Relaxed structures from a DFT study of randomly placed Al vacancies in Ru2Al3 (I4/mmm); 6.0 per 100 lattice sites, or 10% of the Al sites

They can include metastable forms, forms that only their symmetry keeps from distorting, and reference structures, such as a clean host or a free molecule. Many lattices were held, and may come from another functional. Learned potentials proposed many of the starting structures, and made any amorphous part.

A periodic cell (108 Al and 80 Ru atoms), relaxed in PBEsol with the lattice free:
188
Lattice="12.1791 -6.0811 0.0326 -6.1223 -12.2275 -0.0085 -0.0338 0.0072 -14.1091" pbc="T T T"
Al 2.963 -15.27 -14.059
Al -0.048 -15.193 -14.06
Al -6.109 -12.215 -14.074
Al -3.11 -12.155 -14.09
Al -0.048 -12.167 -14.075
Al 2.933 -12.179 -14.061
Al 6.054 -12.186 -14.082
Al -0.102 -9.167 -14.066
Al -3.123 -9.121 -14.1
Al 6.053 -9.088 -14.077
Al 6.12 -6.177 -14.085
Al -0.025 -6.103 -14.086
Al 6.046 -15.249 -14.047
Al 9.088 -12.177 -14.018
Al 9.019 -9.143 -14.007
Al 9.038 -6.089 -14.022
Al 0.087 -3.09 -14.026
Ru 4.398 -4.605 -12.928
Ru 4.507 -10.63 -12.743
Ru 4.429 -7.571 -12.677
Ru 4.492 -16.795 -12.571
Ru -1.693 -13.69 -12.594
Ru 4.494 -13.686 -12.55
Ru -4.586 -10.686 -12.594
Ru -1.607 -10.659 -12.586
Ru -1.535 -7.616 -12.57
Ru -1.551 -4.565 -12.587
Ru 1.617 -4.645 -12.574
Ru 1.663 -1.543 -12.591
Ru 1.453 -13.721 -12.538
Ru 7.538 -13.649 -12.518
Ru 1.467 -10.553 -12.547
Ru 7.491 -10.631 -12.521
Ru 1.434 -7.777 -12.534
Ru 10.618 -7.661 -12.483
Ru 7.504 -7.62 -12.461
Ru 7.472 -4.583 -12.521
Al -0.056 -12.159 -11.377
Al 0.025 -0.051 -11.368
Al 2.949 -15.292 -11.32
Al 6.057 -15.255 -11.313
Al 9.089 -12.115 -11.274
Al 3.032 -12.049 -11.254
Al -3.087 -9.097 -11.35
Al -0.016 -6.067 -11.324
Al 9.083 -6.085 -11.282
Al 3.136 -3.176 -11.318
Al 0.087 -3.117 -11.28
Al 5.883 -3.096 -11.309
Al 5.922 -12.044 -11.195
Al 3.172 -9.166 -11.227
Al 9.063 -9.218 -11.225
Al 5.845 -9.104 -11.21
Al 5.706 -6.04 -11.221
Al -1.676 -13.578 -9.898
Al -4.483 -10.775 -9.904
Al -1.55 -10.629 -9.892
Al 1.468 -7.702 -9.914
Al 1.657 -1.467 -9.874
Al 4.525 -16.802 -9.813
Al 1.436 -13.727 -9.833
Al 4.494 -13.743 -9.795
Al 1.381 -10.479 -9.784
Al 10.633 -7.685 -9.766
Al 7.557 -7.627 -9.776
Al 1.823 -4.843 -9.846
Al 7.441 -4.623 -9.765
Al 7.564 -13.658 -9.741
Al -1.546 -7.611 -9.712
Al -1.531 -4.594 -9.573
Al 7.395 -10.532 -9.438
Ru 2.958 -15.288 -8.564
Ru 6.048 -15.292 -8.57
Ru -6.083 -12.226 -8.624
Ru -0.075 -12.153 -8.585
Ru 2.988 -12.157 -8.596
Ru -3.075 -9.193 -8.573
Ru 3.275 -8.957 -8.593
Ru 5.727 -6.269 -8.56
Ru 0.118 -6.157 -8.579
Ru 0.13 -3.084 -8.614
Ru 3.136 -3.072 -8.613
Ru 5.986 -3.009 -8.571
Ru 5.948 -12.218 -8.503
Ru 5.624 -8.787 -8.471
Ru 9.094 -6.073 -8.545
Ru -3.086 -12.2 -8.402
Ru 9.082 -9.134 -8.36
Ru 3.345 -6.373 -8.441
Ru 9.048 -12.136 -8.302
Ru -0.094 -9.082 -8.269
Al 4.535 -16.791 -7.053
Al 4.485 -13.783 -7.051
Al 7.474 -13.821 -7.072
Al 1.467 -13.718 -7.1
Al 4.481 -10.75 -7.065
Al 1.544 -10.728 -7.076
Al 10.788 -7.559 -7.093
Al 7.563 -7.518 -7.067
Al 1.583 -4.56 -7.105
Al 7.584 -4.552 -7.055
Al 1.534 -1.554 -7.067
Al -1.544 -13.72 -7.036
Al -4.662 -10.717 -7.038
Al -1.602 -10.719 -7.019
Al 1.583 -7.615 -7.035
Al 4.565 -4.505 -7.029
Ru -3.03 -6.178 -5.95
Ru 6.131 -9.214 -5.81
Ru 0 -6.07 -5.675
Ru -0.016 -15.261 -5.556
Ru 6.075 -12.219 -5.557
Ru -3.102 -9.186 -5.579
Ru 0.001 -9.196 -5.609
Ru 3.016 -9.178 -5.602
Ru 9.31 -8.897 -5.571
Ru 9.174 -6.154 -5.558
Ru 3.048 -6.074 -5.607
Ru 6.098 -6.048 -5.595
Ru -0.064 -3.058 -5.601
Ru 3.036 -3.028 -5.565
Ru 3.006 -15.271 -5.546
Ru 6.033 -15.272 -5.527
Ru -3.097 -12.247 -5.502
Ru -0.028 -12.228 -5.547
Ru 3.009 -12.239 -5.55
Ru -0.03 -0.029 -5.537
Al 7.742 -10.634 -4.605
Al 4.613 -7.669 -4.487
Al -1.546 -7.608 -4.515
Al -1.606 -4.635 -4.529
Al 4.57 -10.663 -4.351
Al 4.518 -16.804 -4.293
Al -1.558 -13.768 -4.268
Al 1.487 -13.751 -4.282
Al 4.554 -13.717 -4.285
Al 7.621 -13.693 -4.346
Al -4.621 -10.71 -4.278
Al -1.562 -10.688 -4.3
Al 1.499 -10.676 -4.304
Al 1.474 -7.589 -4.346
Al 7.552 -7.646 -4.348
Al 1.503 -4.572 -4.319
Al 4.549 -4.552 -4.307
Al 7.64 -4.611 -4.282
Al 1.483 -1.575 -4.291
Al 6.132 -12.151 -2.78
Al 6.119 -9.191 -2.766
Al -3.063 -9.129 -2.777
Al -0.064 -9.137 -2.788
Al 3.045 -9.129 -2.812
Al 9.222 -9.089 -2.797
Al 9.239 -6.215 -2.766
Al -0.076 -6.071 -2.778
Al 3.059 -6.109 -2.786
Al 6.056 -6.096 -2.757
Al -0.15 -2.998 -2.814
Al 3.026 -15.267 -2.706
Al 6.047 -15.24 -2.713
Al -3.096 -12.246 -2.734
Al -0.045 -12.225 -2.725
Al 3.025 -12.205 -2.736
Al 12.086 -6.186 -2.737
Al -3.048 -6.073 -2.703
Al 6.079 -3.068 -2.687
Al 3.049 -3.054 -2.618
Ru 1.471 -7.639 -1.561
Ru 1.501 -13.737 -1.458
Ru 4.549 -13.716 -1.457
Ru 7.595 -13.7 -1.461
Ru -4.622 -10.689 -1.522
Ru -1.56 -10.669 -1.507
Ru 1.492 -10.669 -1.509
Ru 4.56 -10.671 -1.535
Ru -1.548 -7.614 -1.464
Ru 4.57 -7.643 -1.513
Ru 7.628 -7.639 -1.514
Ru 1.467 -4.586 -1.53
Ru 7.629 -4.599 -1.48
Ru 1.46 -1.539 -1.486
Ru 4.527 -16.819 -1.448
Ru -1.551 -13.729 -1.44
Ru 7.629 -10.646 -1.437
Ru -1.544 -4.553 -1.446
Ru 4.568 -4.605 -1.387
Ru 10.641 -7.645 -1.23
Al 3.008 -9.143 -0.05
Al 2.881 -6.234 -0.014

A periodic cell (108 Al and 80 Ru atoms), relaxed in PBEsol with the lattice free:
188
Lattice="-12.1645 -0.0137 -0.0155 0.0179 -0.0011 14.1554 0.0171 15.2273 -0.0013" pbc="T T T"
Al -12.146 3.037 -0.009
Al -6.066 3.039 -0.002
Al -9.126 12.094 0.005
Al -5.987 12.105 0.016
Al -0.077 12.158 0.024
Ru -7.595 1.528 1.416
Ru -10.645 7.617 1.383
Ru -7.55 7.617 1.411
Ru -10.636 10.589 1.41
Ru -10.61 13.706 1.388
Ru -10.648 1.53 1.462
Ru -4.542 1.521 1.492
Ru -1.519 1.513 1.49
Ru -10.643 4.584 1.496
Ru -7.576 4.578 1.489
Ru -4.538 4.598 1.51
Ru -1.532 4.604 1.513
Ru -4.238 7.611 1.542
Ru -7.54 10.61 1.483
Ru -4.46 10.589 1.491
Ru -1.574 10.607 1.501
Ru -7.54 13.67 1.479
Ru -4.544 13.711 1.479
Ru -1.507 13.709 1.491
Ru -1.84 7.624 1.566
Al -9.096 -0.007 2.619
Al -9.1 9.105 2.612
Al -6.103 0.016 2.738
Al -3.044 -0.002 2.749
Al -9.099 3.026 2.729
Al -9.105 6.123 2.704
Al -6.028 6.153 2.709
Al -0.028 6.171 2.718
Al -5.989 9.076 2.717
Al -0.045 9.087 2.709
Al -12.121 12.138 2.717
Al -9.111 12.153 2.704
Al -3.034 12.196 2.742
Al -12.122 15.201 2.707
Al -6.076 3.031 2.753
Al -3.032 3.054 2.751
Al -0.011 3.062 2.767
Al -6.031 12.126 2.755
Al -1.629 4.705 4.23
Al -4.353 7.595 4.23
Al -10.613 1.494 4.295
Al -4.553 1.531 4.346
Al -1.526 1.522 4.33
Al -10.634 4.588 4.264
Al -7.582 4.586 4.291
Al -4.475 4.657 4.253
Al -10.63 7.626 4.295
Al -7.587 7.637 4.305
Al -1.682 7.614 4.252
Al -4.432 10.534 4.276
Al -1.612 10.547 4.254
Al -10.625 10.598 4.284
Al -7.58 10.608 4.295
Al -10.591 13.718 4.313
Al -7.587 13.704 4.316
Al -4.56 13.719 4.344
Al -1.502 13.702 4.315
Al -7.618 1.5 4.389
Ru 0.005 3.057 5.528
Ru -6.037 6.134 5.524
Ru -0.018 6.129 5.53
Ru -6.046 12.134 5.549
Ru 0.01 12.154 5.509
Ru -9.117 -0.002 5.637
Ru -6.073 -0.001 5.602
Ru -3.034 0.009 5.62
Ru -0.003 0.004 5.588
Ru -6.086 3.042 5.581
Ru -9.131 3.057 5.557
Ru -3.036 3.067 5.596
Ru -9.108 6.114 5.559
Ru -9.108 9.11 5.602
Ru -6.013 9.102 5.563
Ru -0.029 9.117 5.554
Ru -9.107 12.146 5.554
Ru -3.027 12.154 5.577
Ru -3.032 6.124 5.78
Ru -3.034 9.096 5.803
Al -1.435 4.518 7.017
Al -10.661 4.598 7.02
Al -7.541 4.617 7.035
Al -4.631 4.582 7.031
Al -10.69 1.466 7.09
Al -4.574 1.551 7.125
Al -1.517 1.587 7.127
Al -10.677 7.572 7.095
Al -7.556 7.582 7.106
Al -10.596 10.621 7.075
Al -7.589 10.621 7.084
Al -4.576 10.699 7.133
Al -1.499 10.652 7.091
Al -10.614 13.723 7.072
Al -7.571 13.685 7.096
Al -4.559 13.704 7.101
Al -1.507 13.732 7.081
Al -4.57 7.564 7.171
Al -1.469 7.584 7.169
Ru -9.058 3.008 8.273
Ru -12.132 12.168 8.391
Ru -0.015 5.976 8.53
Ru -3.006 0.034 8.625
Ru -6.189 0.087 8.57
Ru -12.133 3.077 8.616
Ru -6.009 3.12 8.645
Ru -3.074 3.352 8.595
Ru -6.059 6.019 8.632
Ru -9.118 6.054 8.59
Ru -12.14 9.116 8.627
Ru -9.152 9.083 8.6
Ru -6.055 9.116 8.609
Ru -9.094 12.198 8.595
Ru -6.126 12.195 8.599
Ru -2.999 12.215 8.616
Ru -9.027 15.158 8.635
Ru -0.008 0.042 8.652
Ru -2.957 5.803 8.714
Ru -2.983 9.132 8.689
Al -7.689 1.645 9.831
Al -7.631 10.602 9.85
Al -4.626 13.766 9.803
Al -10.472 1.594 9.852
Al -4.475 1.594 9.891
Al -1.638 1.719 9.916
Al -7.716 4.448 9.874
Al -10.528 4.482 9.898
Al -10.72 7.472 9.904
Al -4.495 7.542 9.865
Al -7.585 7.596 9.869
Al -10.658 10.749 9.898
Al -4.571 10.704 9.872
Al -1.381 10.774 9.925
Al -10.714 13.611 9.869
Al -1.361 13.62 9.915
Al -1.43 7.462 9.95
Al -6.221 -0.004 11.342
Al -6.021 3.061 11.338
Al -5.994 5.94 11.324
Al -3.016 5.851 11.28
Al -2.969 9.132 11.342
Al -12.123 0.09 11.363
Al -12.129 3.047 11.352
Al -9.08 6.089 11.428
Al -12.124 9.111 11.406
Al -6.044 9.114 11.391
Al -3.031 12.235 11.381
Al -8.963 12.299 11.356
Al -6.226 12.305 11.364
Al -9.045 15.061 11.355
Al -2.978 15.186 11.368
Al -9.189 9.105 11.576
Ru -10.468 1.528 12.604
Ru -7.725 1.571 12.592
Ru -4.491 1.565 12.587
Ru -1.536 1.576 12.626
Ru -7.595 4.482 12.605
Ru -10.657 4.582 12.6
Ru -4.504 7.545 12.602
Ru -1.48 7.522 12.61
Ru -4.549 10.684 12.593
Ru -1.459 10.709 12.609
Ru -10.714 10.834 12.574
Ru -10.7 13.591 12.602
Ru -4.603 13.731 12.612
Ru -1.43 13.7 12.629
Ru -4.479 4.457 12.708
Ru -1.502 4.509 12.693
Ru -10.715 7.487 12.682
Ru -7.525 7.569 12.653
Ru -7.583 10.659 12.662
Ru -7.618 13.768 12.951
Al -2.975 9.194 14.016
Al -12.108 0.058 14.081
Al -6.017 0.128 14.102
Al -2.987 3.031 14.147
Al -9.143 3.107 14.119
Al -6.009 6.025 14.095
Al -3.009 5.992 14.095
Al -0.05 6.028 14.118
Al -9.063 6.061 14.128
Al -5.98 9.102 14.127
Al -0.039 9.121 14.131
Al -3.022 12.21 14.118
Al -2.991 15.193 14.118

A periodic cell (108 Al and 80 Ru atoms), relaxed in PBEsol with the lattice free:
188
Lattice="12.1673 -6.0638 0.0004 -6.0898 -12.1395 -0.0052 -0.004 -3.0389 -14.1734" pbc="T T T"
Al -3.095 -15.137 -14.159
Al 3.002 -12.182 -14.152
Al 6.172 -12.159 -14.151
Al -3.036 -12.12 -14.151
Al 0.002 -3.099 -14.162
Al 6.117 -18.141 -14.117
Al -0.053 -12.143 -14.128
Al 6.085 -9.068 -14.142
Ru -1.431 -16.615 -13.081
Ru 4.567 -19.711 -12.851
Ru 7.774 -13.834 -12.687
Ru 1.431 -13.711 -12.668
Ru 4.576 -13.671 -12.691
Ru 1.49 -10.622 -12.661
Ru -1.732 -10.386 -12.686
Ru -1.635 -7.715 -12.732
Ru 1.543 -7.543 -12.65
Ru 4.543 -7.54 -12.675
Ru 1.541 -16.723 -12.648
Ru 4.563 -16.719 -12.646
Ru 7.713 -16.571 -12.634
Ru -4.576 -13.713 -12.595
Ru -1.578 -13.747 -12.642
Ru 4.559 -10.653 -12.63
Ru 7.629 -10.598 -12.629
Ru 10.638 -10.592 -12.645
Ru 7.608 -7.582 -12.62
Ru 1.516 -4.493 -12.614
Al -0.128 -15.317 -11.435
Al 3.037 -15.163 -11.422
Al 6.068 -15.184 -11.399
Al -3.064 -12.167 -11.411
Al 2.984 -12.212 -11.426
Al 6.177 -12.221 -11.428
Al -0.133 -12.09 -11.437
Al 9.129 -12.143 -11.423
Al 0.024 -9.063 -11.389
Al 3.044 -9.103 -11.411
Al 6.053 -9.097 -11.394
Al -0.072 -6.119 -11.421
Al 5.989 -5.965 -11.42
Al 3.234 -5.787 -11.421
Al 3.146 -18.316 -11.337
Al 6.084 -18.277 -11.33
Al 9.222 -8.971 -11.32
Al -0.139 -2.9 -11.303
Al -1.629 -13.768 -9.955
Al 1.546 -16.718 -9.869
Al -4.38 -13.871 -9.863
Al 7.722 -13.798 -9.867
Al 1.399 -13.736 -9.877
Al 1.509 -10.651 -9.884
Al 4.552 -10.681 -9.876
Al 7.631 -10.591 -9.851
Al -1.69 -10.49 -9.9
Al -1.677 -7.725 -9.859
Al 1.615 -7.473 -9.89
Al 1.543 -4.469 -9.944
Al 4.566 -16.707 -9.833
Al 7.647 -16.657 -9.779
Al 4.575 -13.658 -9.831
Al 10.632 -10.617 -9.82
Al 4.525 -7.54 -9.847
Al 7.513 -7.517 -9.834
Ru 6.085 -18.33 -8.682
Ru -0.057 -12.16 -8.668
Ru -0.003 -9.093 -8.677
Ru 3.05 -18.259 -8.628
Ru -0.211 -15.297 -8.588
Ru 3.007 -15.165 -8.592
Ru 6.086 -15.172 -8.583
Ru -3.04 -12.195 -8.606
Ru 3.003 -12.177 -8.601
Ru 6.113 -12.152 -8.592
Ru 9.114 -12.165 -8.585
Ru 3.03 -9.096 -8.624
Ru 6.05 -9.105 -8.612
Ru 9.144 -9.042 -8.591
Ru -0.007 -6.084 -8.637
Ru 3.105 -5.863 -8.568
Ru 5.944 -5.919 -8.613
Ru 0.023 -3.036 -8.576
Ru -2.692 -15.522 -8.368
Ru -3.097 -9.156 -8.292
Al 4.576 -16.697 -7.163
Al 1.472 -16.682 -7.1
Al 1.463 -13.664 -7.113
Al 4.582 -13.685 -7.059
Al -4.558 -13.608 -7.099
Al -1.455 -10.685 -7.137
Al 1.542 -10.639 -7.112
Al 4.555 -10.631 -7.091
Al 7.614 -10.571 -7.071
Al 10.638 -10.62 -7.078
Al -1.524 -7.552 -7.082
Al 7.535 -7.595 -7.122
Al 10.712 -7.582 -7.122
Al 1.539 -7.535 -7.145
Al 7.552 -13.666 -7.03
Al -1.514 -13.549 -7.025
Al 4.554 -7.593 -7.045
Al 1.437 -4.594 -7.031
Ru -0.001 -9.093 -5.769
Ru 9.137 -6.065 -5.786
Ru 3.019 -2.98 -5.663
Ru 6.18 -18.016 -5.608
Ru 3.042 -15.213 -5.595
Ru 0.006 -15.135 -5.584
Ru 9.127 -12.159 -5.573
Ru 0.004 -12.081 -5.565
Ru 3.026 -12.146 -5.571
Ru 6.09 -12.148 -5.565
Ru 3.019 -9.081 -5.603
Ru 6.081 -9.061 -5.555
Ru 9.14 -9.061 -5.558
Ru 3.04 -6.158 -5.583
Ru -0.033 -6.103 -5.552
Ru 6.075 -6.101 -5.619
Ru -0.015 -3.005 -5.556
Ru 6.168 -15.41 -5.535
Ru -3.176 -11.822 -5.536
Ru -3.045 -9.288 -5.506
Al 4.532 -4.547 -4.49
Al -4.54 -13.634 -4.352
Al 4.552 -10.607 -4.353
Al 1.548 -16.796 -4.296
Al 1.511 -13.66 -4.335
Al 4.601 -13.73 -4.339
Al 7.626 -13.684 -4.308
Al -1.591 -13.567 -4.346
Al 7.617 -10.607 -4.286
Al 1.475 -10.504 -4.253
Al 1.418 -7.68 -4.281
Al 7.7 -7.466 -4.291
Al 10.621 -7.427 -4.296
Al -1.547 -4.561 -4.303
Al 1.555 -4.569 -4.33
Al 4.383 -16.82 -4.216
Al -1.495 -7.705 -4.246
Al -1.294 -10.469 -4.147
Al 6.226 -18.057 -2.857
Al 5.918 -6.171 -2.883
Al 6.141 -15.271 -2.797
Al -0.024 -15.192 -2.814
Al 3.023 -12.117 -2.757
Al 6.079 -12.146 -2.762
Al -3.092 -11.987 -2.79
Al -3.137 -9.236 -2.777
Al 3.158 -8.999 -2.824
Al 6.026 -9 -2.825
Al 3.109 -6.183 -2.85
Al -0.029 -3.004 -2.786
Al 3.067 -3.031 -2.802
Al 3.004 -15.169 -2.74
Al 0.014 -12.159 -2.665
Al 9.136 -9.059 -2.743
Al -0.021 -6.084 -2.744
Al 9.159 -12.166 -2.612
Ru 10.647 -7.467 -1.567
Ru 7.606 -4.662 -1.594
Ru 1.523 -1.481 -1.559
Ru 4.561 -16.73 -1.549
Ru -1.558 -13.663 -1.512
Ru 1.515 -13.661 -1.476
Ru 4.562 -13.671 -1.512
Ru 7.594 -13.701 -1.494
Ru -1.457 -10.591 -1.466
Ru 4.561 -10.587 -1.509
Ru 7.576 -10.582 -1.524
Ru 1.473 -10.505 -1.546
Ru -1.458 -7.717 -1.536
Ru 1.518 -7.637 -1.517
Ru 7.571 -7.517 -1.528
Ru 1.535 -4.552 -1.549
Ru 4.548 -4.585 -1.524
Ru -1.498 -4.519 -1.463
Ru -4.587 -10.61 -1.306
Ru 4.564 -7.591 -1.314
Al 6.182 -3.142 -0.063
Al 3.008 -15.191 -0.02
Al 6.077 -12.151 -0.028
Al 2.995 -12.108 -0.021
Al 9.124 -9.035 -0.043
Al 0.036 -6.075 -0.04
Al 2.991 -6.056 -0.011
Al 9.099 -6.077 -0.039
Al 0.005 -2.975 -0.002
Al 2.967 -3.039 -0.02
